Relaxed structures: amorphous SiO2/HfO2 with an oxide layer of 50% Mo and 50% V

Each slab has the added oxide between SiO2 below and HfO2 above. Learned potentials melted, quenched and relaxed it. DFT then relaxed only its middle, for up to 12 steps.

A slab (Hf24Mo4O118Si24V4), relaxed in r2SCAN:
174
Lattice="10.5 0 0 0 10.5 0 0 0 30" pbc="T T F"
O 1.002 2.716 5.115
O 2.278 7.878 5.137
O 2.104 0.169 5.178
O 9.487 4.816 5.233
O 1.642 5.239 5.244
O 3.65 2.209 5.38
O 10.461 9.365 5.44
Si 2.14 1.703 5.73
Si 0.465 4.179 5.658
Si 1.547 9.244 5.719
O 4.192 6.049 5.823
Si 2.596 6.413 5.842
O 9.032 7.354 5.823
O 7.857 9.764 5.786
O 6.905 5.936 5.881
O 5.622 3.816 5.979
Si 8.516 5.862 6.094
O 6.033 1.217 6.152
Si 4.952 2.414 6.328
Si 9.152 8.893 6.252
Si 5.515 5.344 6.495
Si 6.982 0.121 6.854
O 0.287 3.91 7.248
O 1.738 9.137 7.323
O 2.01 1.713 7.366
O 2.138 6.531 7.397
O 8.753 5.523 7.658
O 6.092 9.52 7.684
O 8.085 0.843 7.838
O 4.447 2.524 7.879
O 9.304 9.105 7.887
O 5.449 5.414 8.131
O 3.814 0.083 8.246
Si 2.284 7.912 8.219
Si 9.769 4.477 8.348
Si 3.244 1.565 8.408
O 3.886 8.082 8.468
Si 4.805 9.402 8.655
Si 9.077 10.417 8.861
O 10.421 0.757 9.291
O 8.98 3.465 9.339
O 0.164 5.411 9.399
O 1.314 7.949 9.448
Si 5.69 5.357 9.729
O 2.486 1.553 9.851
O 7.281 5.332 9.988
O 5.098 9.311 10.236
O 8.503 9.856 10.285
O 4.999 6.645 10.381
Si 1.069 0.93 10.456
O 5.118 4.116 10.638
Si 8.255 4.193 10.622
Si 0.193 5.655 11.003
Si 4.515 8.001 11.036
Si 1.434 8.336 10.994
O 1.215 9.939 11.143
O 2.954 8.015 11.403
O 7.387 3.136 11.475
O 0.73 2.042 11.602
O 1.409 4.715 11.599
O 9.322 4.987 11.556
O 0.425 7.183 11.583
Si 8.177 9.349 11.817
O 7.673 7.824 11.95
Si 5.978 3.783 12.02
O 6.922 10.284 12.331
O 5.202 8.174 12.476
O 6.39 5.122 12.816
O 5.162 2.728 12.903
Mo 1.409 3.336 12.857
O 9.401 9.538 12.91
O 4.454 0.169 13.116
Si 5.677 9.63 13.111
O 2.678 2.056 13.451
Hf 6.826 6.896 13.573
Si 4.229 1.67 13.68
O 0.087 3.425 13.839
O 2.475 4.614 13.962
O 8.893 7.181 14.145
O 4.584 6.431 14.379
V 9.647 8.646 14.474
O 6.141 8.895 14.463
O 0.119 0.952 14.975
O 0.716 8.382 15.072
O 4.595 1.587 15.263
Mo 3.417 5.426 15.315
O 6.82 6.872 15.636
O 3.527 8.655 15.68
O 8.735 9.226 15.814
V 5.126 7.978 15.925
O 4.057 4.061 16.107
O 2.098 6.291 16.26
V 0.559 1.236 16.476
O 2.184 2.047 16.458
Hf 1.932 8.256 16.826
O 4.641 6.532 16.885
Mo 3.924 1.631 17.009
Hf 7.883 7.838 17.045
O 5.899 8.96 16.967
O 10.015 2.385 17.229
O 9.433 6.708 17.321
O 0.765 10.095 17.261
O 3.787 0.012 17.398
O 5.341 2.352 18.016
O 3.241 7.888 18.482
O 6.567 7.345 18.673
O 8.177 0.954 18.762
O 3.217 2.069 18.829
O 0.788 8.11 18.831
O 3.619 4.617 18.895
O 0.872 4.68 18.895
O 8.606 8.752 18.881
O 8.828 4.575 19.003
Hf 4.74 6.422 18.954
O 5.936 4.647 19.079
Hf 10.089 6.272 19.118
Hf 10.159 3.045 19.18
Hf 10.265 9.873 19.169
O 0.61 1.205 19.28
V 4.697 3.234 19.444
Hf 2.365 8.246 20.341
Mo 7.72 0.994 20.431
Hf 2.324 1.168 20.444
Hf 7.422 4.686 20.407
Hf 7.366 8.093 20.386
O 3.351 9.996 20.382
Hf 2.247 4.78 20.461
O 8.65 6.533 20.544
O 3.483 6.507 20.61
O 8.644 2.682 20.668
O 6.138 2.835 20.699
O 0.93 6.428 20.847
O 6.405 10.111 20.75
O 0.962 3.087 20.888
O 3.62 3.089 20.872
O 6.122 6.473 20.907
O 0.906 9.784 20.857
O 8.955 10.306 20.895
O 2.087 1.229 22.538
O 7.334 1.225 22.526
O 2.09 4.727 22.545
O 7.337 4.732 22.529
O 2.087 8.222 22.538
O 7.335 8.224 22.533
O 4.807 1.218 22.726
O 10.062 1.228 22.728
O 4.812 4.721 22.735
O 10.063 4.724 22.732
O 4.811 8.218 22.732
O 10.062 8.226 22.726
Hf 0.68 2.976 23.026
Hf 5.923 2.97 23.01
Hf 0.681 6.475 23.023
Hf 5.929 6.471 23.02
Hf 0.678 9.975 23.017
Hf 5.925 9.97 23.015
Hf 3.343 1.217 24.123
Hf 8.59 1.224 24.112
Hf 3.346 4.718 24.128
Hf 8.59 4.724 24.115
Hf 3.343 8.216 24.123
Hf 8.593 8.225 24.115
O 2.051 2.969 24.501
O 4.494 2.964 24.545
O 7.298 2.977 24.477
O 9.738 2.973 24.547
O 2.051 6.477 24.5
O 7.3 6.476 24.494
O 9.74 6.477 24.541
O 2.051 9.974 24.489
O 4.494 9.967 24.548
O 7.299 9.98 24.484
O 9.74 9.975 24.541
O 4.494 6.466 24.55

A slab (Hf24Mo4O118Si24V4), relaxed in r2SCAN:
174
Lattice="10.5 0 0 0 10.5 0 0 0 31" pbc="T T F"
O 3.56 4.599 5.482
O 1.228 3.155 5.685
O 6.222 5.467 5.737
O 5.62 2.829 5.809
O 1.014 5.761 5.835
O 0.452 0.403 6.08
Si 5.069 4.354 6.129
Si 2.032 4.522 6.134
O 6.392 0.08 6.193
O 8.871 6.285 6.15
O 6.923 8.059 6.258
O 0.21 8.219 6.34
Si 7.275 6.494 6.491
Si 0.953 1.858 6.646
Si 10.4 6.647 6.636
Si 6.131 1.59 6.761
Si 10.399 9.663 7.013
Si 7.186 9.444 7.072
O 8.786 9.761 7.183
O 2.431 1.623 7.256
O 7.603 1.926 7.32
O 10.278 2.245 7.7
O 4.848 4.446 7.736
O 2.263 4.556 7.746
O 5.017 1.381 7.914
O 8.531 4.134 8.076
O 7.056 6.276 8.083
Si 8.781 2.547 8.207
O 0.083 6.417 8.247
Si 3.51 1.493 8.448
O 0.661 9.747 8.458
O 6.623 9.384 8.607
Si 3.548 4.322 8.705
Si 7.683 5.137 9.014
O 3.064 0.186 9.257
O 3.448 2.837 9.352
O 8.613 1.88 9.658
Si 1.537 10.346 9.722
Si 10.281 6.12 9.77
O 6.65 4.303 9.946
O 3.659 5.361 9.931
O 8.716 5.83 10.044
O 0.647 4.867 10.347
O 0.791 1.164 10.39
O 0.119 7.407 10.694
Si 8.072 1.268 11.037
O 1.819 9.398 11.023
O 7.918 10.157 11.15
O 6.688 2.032 11.398
Si 6.428 3.632 11.402
Si 3.903 5.176 11.519
O 4.898 3.931 11.834
Si 0.329 1.634 11.892
Si 0.956 4.677 11.935
O 9.229 1.628 12.11
O 4.576 6.506 12.112
O 6.213 8.45 12.219
O 0.768 3.128 12.314
O 2.494 5.017 12.274
Si 10.266 7.346 12.27
Si 7.666 9.111 12.344
O 7.488 4.276 12.466
O 8.778 7.942 12.493
Si 1.635 9.595 12.617
O 0.011 5.786 12.723
O 0.94 0.526 12.911
Si 5.542 7.289 13.108
O 0.744 8.32 13.118
O 2.973 9.557 13.539
O 6.702 6.401 13.79
O 7.624 9.945 13.768
Si 7.314 4.922 13.933
O 4.729 7.896 14.373
O 6.152 4.031 14.678
O 8.63 4.962 14.857
Mo 3.31 8.761 15.226
V 7.652 10.346 15.448
O 4.345 2.268 15.544
O 1.961 4.697 15.463
O 6.955 1.456 15.65
O 1.523 9.16 15.696
V 5.799 2.784 15.827
O 9.309 10.179 15.874
O 2.989 7.118 16.192
O 4.113 9.84 16.22
O 0.468 6.698 16.269
O 6.896 9.223 16.356
O 8.648 7.297 16.49
Hf 9.462 5.295 16.594
Hf 10.391 8.661 16.578
V 2.037 5.718 16.656
O 9.337 3.193 16.846
O 5.686 7.177 17.183
O 5.792 3.603 17.441
O 3.431 4.977 17.757
Mo 7.243 7.389 17.762
O 0.718 4.999 17.989
O 7.972 5.524 18.008
O 8.078 1.026 18.148
V 9.342 2.158 18.159
O 0.385 1.42 18.448
O 3.811 2.218 18.417
O 0.398 9.338 18.379
Mo 4.372 3.785 18.66
O 8.056 8.778 18.661
O 8.986 3.268 19.52
O 6.582 6.764 19.628
O 2.287 6.73 19.756
O 5.705 9.259 19.797
Mo 0.828 10.433 19.764
O 2.553 9.359 19.88
Hf 7.513 10.38 19.858
O 2.316 1.167 20.018
O 5.947 1.235 19.955
Hf 1.038 5.288 19.957
O 5.709 4.057 20.066
Hf 7.754 5.158 20.12
O 9.561 6.162 20.082
O 2.886 4.02 20.184
Hf 4.189 0.03 20.33
O 9.507 0.528 20.29
O 0.414 9.028 21.066
O 0.532 3.724 21.263
Hf 2.531 7.843 21.34
Hf 5.921 7.844 21.322
O 7.818 8.942 21.34
Hf 9.451 2.357 21.395
Hf 2.25 2.586 21.433
Hf 6.138 2.563 21.44
Hf 9.441 7.681 21.451
O 7.804 3.751 21.626
O 7.66 1.224 21.838
O 4.19 1.617 21.809
O 4.254 6.681 21.818
O 4.227 9.233 21.8
O 0.702 1.278 21.932
O 7.652 6.44 21.873
O 0.813 6.572 21.905
O 2.456 2.463 23.528
O 5.958 2.466 23.525
O 9.45 2.469 23.529
O 2.472 7.712 23.521
O 5.965 7.715 23.521
O 9.457 7.717 23.528
O 2.464 5.185 23.721
O 5.964 5.187 23.723
O 9.464 5.19 23.731
O 2.461 10.437 23.717
O 5.965 10.44 23.716
O 9.463 10.439 23.719
Hf 0.711 1.053 24.01
Hf 4.212 1.054 24.006
Hf 7.712 1.058 24.008
Hf 0.716 6.3 24.011
Hf 4.216 6.303 24.007
Hf 7.712 6.306 24.013
Hf 2.462 3.716 25.113
Hf 5.961 3.717 25.113
Hf 9.46 3.717 25.118
Hf 2.466 8.965 25.106
Hf 5.965 8.968 25.105
Hf 9.463 8.969 25.111
O 0.706 2.421 25.484
O 4.211 2.423 25.48
O 7.705 2.424 25.486
O 0.716 4.863 25.543
O 4.21 4.866 25.539
O 7.711 4.867 25.543
O 0.721 7.671 25.478
O 4.22 7.673 25.479
O 7.71 7.676 25.485
O 0.714 10.112 25.537
O 4.213 10.116 25.531
O 7.715 10.118 25.534

A slab (Hf24Mo4O118Si24V4), relaxed in r2SCAN:
174
Lattice="10.5 0 0 0 10.5 0 0 0 30" pbc="T T F"
O 8.038 7.598 5.018
O 9.515 9.741 5.041
O 1.297 8.131 5.104
O 1.614 5.299 5.221
O 1.598 0.231 5.268
O 8.597 4.931 5.404
O 2.584 2.646 5.517
O 6.602 9.758 5.497
Si 8.099 9.102 5.648
Si 0.568 9.525 5.601
Si 1.216 6.733 5.944
O 4.185 0.449 5.979
O 0.085 3.268 6.016
Si 1.607 3.85 6.025
Si 8.619 6.443 5.982
Si 2.69 1.112 6.1
O 10.165 6.702 6.383
Si 9.147 3.828 6.479
O 7.977 2.748 6.645
Si 5.559 10.349 6.637
O 0.426 9.484 7.227
O 2.138 6.81 7.279
O 8.351 9.051 7.26
O 6.371 1.012 7.384
O 7.773 6.522 7.355
O 2.039 4.202 7.544
O 2.243 1.185 7.67
O 9.152 0.88 7.845
Si 7.746 1.691 7.84
O 5.19 9.317 7.868
O 9.245 4.48 7.987
Si 9.56 9.828 8.015
Si 2.451 5.575 8.292
Si 8.066 5.465 8.535
O 4.051 5.562 8.537
O 6.657 4.666 8.614
Si 2.303 0.733 9.191
O 5.016 2.881 9.239
Si 5.155 4.542 9.2
O 7.598 2.3 9.322
O 3.773 0.276 9.527
Si 5.044 9.827 9.457
O 9.405 9.612 9.607
O 1.42 9.961 9.628
O 1.784 5.481 9.788
O 8.543 6.125 9.911
O 6.132 0.395 10.049
O 1.924 2.003 10.078
Si 6.192 2.029 10.076
O 0.251 7.659 10.295
Si 0.239 9.26 10.448
O 4.838 8.65 10.566
O 5.069 4.915 10.771
Si 9.588 6.742 10.966
Si 1.478 5.209 11.379
Si 2.228 2.386 11.613
O 6.244 2.702 11.572
O 10.471 5.672 11.762
O 3.766 2.756 11.875
O 1.338 3.678 11.85
Si 5.034 3.76 11.918
O 8.725 7.59 12.042
O 0.29 9.682 12.002
Si 4.398 8.757 12.149
O 2.628 5.866 12.3
O 2.844 9.223 12.33
O 1.816 1.193 12.594
O 5.313 9.929 12.839
O 4.619 7.347 12.897
Si 1.605 10.127 12.858
O 4.925 4.678 13.236
Si 3.882 5.958 13.345
Mo 8.413 7.364 13.888
O 7.948 5.776 14.23
V 5.284 0.433 14.296
O 7.119 8.402 14.34
O 1.267 9.96 14.436
O 3.793 0.933 14.513
O 6.412 1.82 14.581
O 3.377 5.897 14.869
O 9.779 7.794 14.983
O 5.692 10.044 15.703
O 5.355 7.066 15.804
O 3.125 9.008 16.146
V 1.845 9.913 16.1
Mo 7.142 1.858 16.313
V 6.131 8.407 16.412
O 8.296 0.637 16.526
O 8.043 3.403 16.54
V 4.192 5.733 16.532
O 3.411 3.823 16.585
O 2.235 1.088 16.821
O 0.606 3.378 16.877
O 7.746 8.056 16.913
O 10.132 5.894 17.09
Hf 9.697 7.752 17.068
O 0.654 9.177 17.111
Mo 2.183 2.825 17.299
O 5.525 5.165 17.504
O 5.969 1.766 17.604
O 3.223 6.431 17.561
Hf 9.216 4.373 17.869
O 5.362 8.603 17.87
O 2.156 2.878 19.119
O 8.209 5.499 19.096
O 9.566 7.885 19.171
O 9.994 3.31 19.369
O 7.098 0.04 19.543
O 4.546 0.128 19.548
O 7.249 3.283 19.531
O 4.701 3.451 19.544
Hf 6.054 5.067 19.484
O 1.589 7.546 19.528
O 9.835 10.493 19.593
O 1.704 10.388 19.681
O 6.509 7.079 19.764
Hf 5.82 8.948 19.836
Hf 5.81 1.756 19.866
Hf 0.458 1.658 20.02
Mo 0.47 8.874 20.062
O 4.294 5.571 20.626
Hf 8.346 6.865 20.873
Hf 3.274 3.589 21.003
O 4.204 8.599 21.017
Hf 3.24 0.028 21.056
Hf 8.361 0.067 21.097
Hf 8.597 3.713 21.069
Hf 2.912 6.919 21.057
O 9.595 5.403 21.301
O 4.307 1.81 21.368
O 9.571 1.813 21.399
O 9.761 8.72 21.426
O 7.024 1.65 21.545
O 1.818 1.842 21.475
O 1.954 5.17 21.509
O 7.039 5.168 21.473
O 7.163 8.834 21.49
O 1.748 8.816 21.578
O 2.98 0.009 23.168
O 8.231 0.008 23.172
O 2.978 3.508 23.17
O 8.23 3.508 23.174
O 2.98 7.008 23.167
O 8.232 7.007 23.173
O 0.452 0.008 23.361
O 5.702 0.009 23.365
O 0.45 3.509 23.365
O 5.7 3.506 23.364
O 0.451 7.009 23.364
O 5.704 7.007 23.364
Hf 1.567 8.758 23.649
Hf 1.566 1.76 23.652
Hf 6.818 1.758 23.657
Hf 1.566 5.26 23.651
Hf 6.817 5.256 23.655
Hf 6.818 8.758 23.654
Hf 4.23 0.006 24.754
Hf 9.483 0.007 24.756
Hf 4.229 3.506 24.755
Hf 9.48 3.507 24.759
Hf 4.231 7.007 24.752
Hf 9.481 7.008 24.757
O 2.935 1.76 25.127
O 8.187 1.76 25.132
O 2.934 5.263 25.125
O 8.185 5.259 25.131
O 2.936 8.761 25.124
O 8.186 8.761 25.13
O 0.128 1.756 25.178
O 5.377 1.757 25.182
O 0.128 5.258 25.179
O 5.375 5.256 25.177
O 0.129 8.758 25.177
O 5.377 8.756 25.177

A slab (Hf24Mo4O118Si24V4), relaxed in r2SCAN:
174
Lattice="10.5 0 0 0 10.5 0 0 0 30" pbc="T T F"
O 3.55 8.438 5.028
O 6.117 7.909 5.09
O 0.806 8.001 5.223
O 8.722 7.001 5.261
O 2.307 5.9 5.469
O 5.354 0.035 5.687
O 6.654 5.325 5.731
Si 2.321 7.546 5.65
Si 4.986 8.916 5.715
Si 7.18 6.887 5.82
O 6.625 2.439 6.092
Si 10.06 7.42 6.127
Si 6.469 0.862 6.612
O 7.717 10.283 6.556
O 0.992 3.598 6.663
Si 6.401 3.985 6.673
Si 1.484 5.181 6.718
O 0.138 6.085 6.888
O 4.889 4.062 7.243
O 9.618 8.591 7.178
O 7.299 7.582 7.306
O 2.421 7.739 7.265
O 4.834 8.659 7.321
Si 8.091 9.01 7.543
O 7.447 4.266 7.872
O 2.571 5.163 7.944
Si 1.266 2.675 7.998
O 0.709 1.144 8.111
Si 3.432 8.661 8.115
O 2.777 10.134 8.108
O 6.251 1.048 8.237
O 2.889 2.609 8.189
Si 3.678 4.028 8.309
Si 1.554 0.108 8.991
O 7.703 9.425 9.034
O 0.626 3.406 9.299
O 0.687 9.294 9.301
Si 7.365 4.836 9.425
Si 6.92 0.26 9.538
O 8.748 5.629 9.614
O 3.601 8.218 9.63
O 4.059 4.241 9.841
O 6.064 5.785 9.794
O 2.017 0.694 10.405
O 8.108 0.995 10.353
O 7.371 3.73 10.648
O 10.258 7.372 10.607
O 5.75 10.373 10.556
Si 4.803 5.331 10.767
Si 0.436 8.783 10.794
Si 0.596 3.335 10.92
Si 9.602 5.966 10.934
Si 3.355 7.994 11.2
O 10.077 2.178 11.419
O 0.133 4.813 11.361
O 3.793 6.449 11.361
O 10.075 9.952 11.536
Si 9.182 0.85 11.557
O 2.029 2.968 11.592
O 1.826 8.453 11.626
Si 2.431 1.405 11.814
O 3.995 1.113 12.018
Si 5.023 10.371 12.005
Si 6.688 3.665 12.137
O 5.354 4.558 12.061
O 4.276 8.93 12.123
O 8.654 6.249 12.22
O 6.417 2.149 12.528
O 1.622 0.748 13.023
O 8.507 0.754 13.02
O 6.012 10.357 13.283
O 7.53 4.179 13.439
O 7.24 8.086 13.423
Si 7.02 1.101 13.638
V 8.665 7.297 13.613
O 10.085 8.239 13.699
Hf 0.883 9.793 14.086
O 5.824 6.13 14.504
O 0.367 4.797 14.734
V 7.082 5.128 14.853
O 8.434 6.278 15.037
O 7.058 1.492 15.162
O 4.042 2.562 15.209
Hf 5.987 8.171 15.294
O 2.2 9.213 15.261
O 10.224 0.214 15.393
O 7.852 9.094 15.59
O 4.954 9.668 15.777
Mo 0.245 3.814 16.117
O 1.576 2.658 16.169
O 9.134 3.023 16.18
O 4.228 7.255 16.227
O 6.764 4.332 16.273
Mo 9.078 9.923 16.562
Mo 3.601 2.526 16.83
O 3.336 4.673 16.857
Hf 3.371 9.297 16.93
Hf 7.294 2.45 17.021
O 3.178 0.811 17.14
O 6.565 7.599 17.142
V 3.544 6.22 17.452
O 9.944 8.754 17.466
O 8.252 0.588 17.588
O 5.253 2.489 17.562
O 0.446 4.769 17.629
O 2.224 7.593 17.557
O 0.734 1.192 18.56
O 4.849 6.17 18.584
O 4.699 8.929 18.59
O 7.848 2.827 18.835
Mo 6.308 7.706 18.903
O 2.707 3.008 18.951
O 2.543 5.907 19.231
O 2.337 9.636 19.219
O 7.379 6.328 19.317
O 7.345 9.109 19.255
Hf 1.34 7.736 19.399
Hf 1.209 4.34 19.499
V 0.925 0.371 19.906
O 0.044 6.303 19.905
O 0.002 9.168 20.038
O 10.032 3.869 20.432
O 4.641 0.768 20.505
Hf 3.961 9.435 20.497
Hf 8.513 2.534 20.64
Hf 3.756 2.552 20.648
O 9.916 0.91 20.724
O 4.899 4.172 20.679
Hf 3.99 5.877 20.72
Hf 8.777 5.854 20.748
O 5.201 7.657 20.656
Hf 8.662 9.655 20.772
O 2.11 1.012 21.086
O 2.516 7.772 21.075
O 7.507 0.763 21.206
O 2.36 4.302 21.218
O 7.627 4.279 21.256
O 8.129 7.745 21.286
O 3.584 2.531 22.834
O 8.833 2.528 22.832
O 3.585 6.02 22.833
O 8.833 6.025 22.832
O 3.587 9.521 22.828
O 8.839 9.523 22.832
O 1.054 2.523 23.023
O 6.304 2.525 23.026
O 1.055 6.022 23.023
O 6.306 6.023 23.029
O 1.059 9.524 23.031
O 6.31 9.522 23.021
Hf 2.171 0.775 23.313
Hf 7.422 0.775 23.309
Hf 2.174 4.274 23.315
Hf 7.423 4.274 23.315
Hf 2.174 7.772 23.311
Hf 7.426 7.773 23.314
Hf 4.836 2.523 24.419
Hf 10.085 2.524 24.417
Hf 4.836 6.021 24.42
Hf 10.087 6.023 24.418
Hf 4.839 9.521 24.412
Hf 10.086 9.522 24.42
O 0.73 0.775 24.842
O 3.539 0.776 24.784
O 5.981 0.77 24.834
O 8.787 0.777 24.785
O 0.734 4.271 24.841
O 3.541 4.281 24.793
O 5.985 4.27 24.844
O 8.791 4.281 24.79
O 0.736 7.771 24.84
O 3.543 7.774 24.783
O 5.986 7.775 24.841
O 8.793 7.775 24.79

A slab (Hf24Mo4O118Si24V4), relaxed in r2SCAN:
174
Lattice="10.5 0 0 0 10.5 0 0 0 30" pbc="T T F"
O 10.174 3.996 5.066
O 0.719 6.55 5.133
O 10.313 9.225 5.226
O 7.575 3.194 5.367
O 2.319 4.42 5.444
O 6.128 1.006 5.543
O 9.475 1.37 5.457
O 4.923 3.544 5.718
Si 0.816 5 5.698
Si 9.132 2.937 5.774
Si 0.765 8.012 5.837
O 2.261 8.677 5.897
Si 6.217 2.586 6.045
O 4.152 6.164 5.986
Si 10.264 0.127 6.111
O 5.412 8.695 6.12
Si 3.755 4.588 6.217
O 3.888 0.28 6.297
O 1.303 0.606 6.327
Si 5.433 10.312 6.438
Si 2.505 10.096 6.699
Si 4.936 7.294 6.863
O 0.504 5.069 7.296
O 6.242 6.45 7.31
O 9.269 3.171 7.378
O 0.287 7.834 7.381
O 9.679 10.195 7.573
O 6.409 2.52 7.67
O 8.171 8.088 7.731
O 3.454 4.271 7.781
O 6.099 10.469 7.921
Si 9.619 8.668 8.131
Si 9.75 4.507 8.163
O 4.032 7.667 8.167
O 8.523 5.543 8.29
Si 7.463 6.754 8.303
O 2.544 9.824 8.291
Si 6.594 1.3 8.731
Si 3.421 8.779 9.187
O 8.094 0.944 9.311
Si 2.835 4.341 9.3
O 1.798 3.092 9.412
O 9.805 8.287 9.628
O 10.021 4.216 9.718
O 1.997 5.694 9.769
O 6.902 6.887 9.823
O 5.767 1.687 10.048
O 4.576 9.492 10.073
O 2.498 8.1 10.31
Si 0.544 3.195 10.433
O 3.921 4.051 10.506
O 10.326 1.783 10.594
Si 8.942 0.983 10.72
Si 1.754 6.842 10.958
Si 9.646 8.461 11.203
O 9.4 10.051 11.303
Si 6.955 7.072 11.425
Si 6.303 1.573 11.591
O 0.403 7.515 11.623
O 3.144 1.745 11.688
O 7.905 1.762 11.714
Si 4.952 9.365 11.657
O 8.342 7.773 11.843
Si 3.979 3.131 11.855
O 0.966 3.823 11.868
O 5.686 7.947 11.9
O 5.946 0.076 12.08
O 5.49 2.77 12.312
O 6.922 5.648 12.253
O 2.292 6.108 12.305
O 3.621 9.485 12.565
Si 1.849 4.685 12.92
O 1.219 0.249 12.965
V 2.77 0.514 12.952
O 3.289 3.921 13.143
O 9.221 0.042 13.875
V 7.06 5.37 13.998
O 0.993 4.751 14.3
O 3.287 1.179 14.451
O 5.737 4.351 14.549
O 8.67 4.742 14.562
O 7.354 1.974 14.653
O 6.896 6.767 14.688
Mo 8.669 1.01 15.128
O 10.033 2.47 15.12
V 10.136 4.153 15.264
O 3.423 5.867 15.323
O 7.249 9.976 15.534
Mo 4.182 4.4 15.61
O 2.133 10.038 15.783
O 2.882 3.14 15.886
O 0.958 7.457 15.973
V 2.755 1.32 16.257
Mo 1.927 8.575 16.783
O 9.097 0.529 16.94
O 10.218 4.489 16.902
O 4.113 1.014 17.124
Mo 7.41 9.305 17.146
O 4.877 4.482 17.196
O 1.383 1.447 17.32
O 3.464 7.88 17.275
O 6.059 8.209 17.328
O 8.837 8.29 17.374
O 1.083 9.216 18.311
O 6.801 10.418 18.522
Hf 10.256 0.945 18.58
O 0.792 6.286 18.939
O 6.248 2.736 18.966
O 9.295 2.672 18.954
Hf 10.032 4.635 19.05
O 6.047 6.094 19.012
O 8.768 6.212 18.996
Hf 4.777 7.713 18.99
O 3.679 2.695 19.099
O 3.564 6.037 19.068
Hf 4.984 1.065 19.237
Hf 10.03 7.899 19.243
O 3.986 9.716 19.161
O 9.306 9.839 19.347
Hf 4.974 4.393 19.375
O 1.246 0.931 20.066
O 1.131 4.189 20.221
O 6.407 8.198 20.288
Hf 7.649 2.705 20.484
Hf 2.201 6.188 20.462
Hf 7.415 6.263 20.497
Hf 2.42 9.668 20.468
Hf 7.63 9.868 20.541
Hf 2.355 2.631 20.559
O 1.117 8.089 20.63
O 6.327 0.939 20.768
O 6.398 4.432 20.841
O 8.921 4.469 20.866
O 3.623 7.865 20.886
O 3.647 0.949 20.991
O 8.85 1.075 21.033
O 3.594 4.428 21.011
O 8.861 7.901 20.962
O 2.481 2.718 22.615
O 7.731 2.72 22.62
O 2.472 6.204 22.618
O 7.722 6.204 22.62
O 2.479 9.707 22.617
O 7.731 9.707 22.618
O 5.006 2.713 22.813
O 10.255 2.709 22.81
O 4.998 6.212 22.819
O 10.249 6.206 22.814
O 5.001 9.709 22.814
O 10.255 9.704 22.806
Hf 3.89 0.962 23.102
Hf 9.142 0.956 23.1
Hf 3.885 4.46 23.105
Hf 9.132 4.456 23.106
Hf 3.885 7.959 23.105
Hf 9.137 7.955 23.102
Hf 1.222 2.709 24.198
Hf 6.473 2.712 24.202
Hf 1.217 6.204 24.202
Hf 6.469 6.209 24.206
Hf 1.221 9.704 24.198
Hf 6.471 9.709 24.2
O 0.074 0.954 24.625
O 2.513 0.961 24.566
O 5.325 0.96 24.628
O 7.764 0.961 24.567
O 0.067 4.456 24.632
O 2.509 4.458 24.576
O 5.318 4.46 24.634
O 7.759 4.46 24.581
O 0.07 7.957 24.63
O 2.509 7.957 24.573
O 5.32 7.964 24.635
O 7.761 7.957 24.571
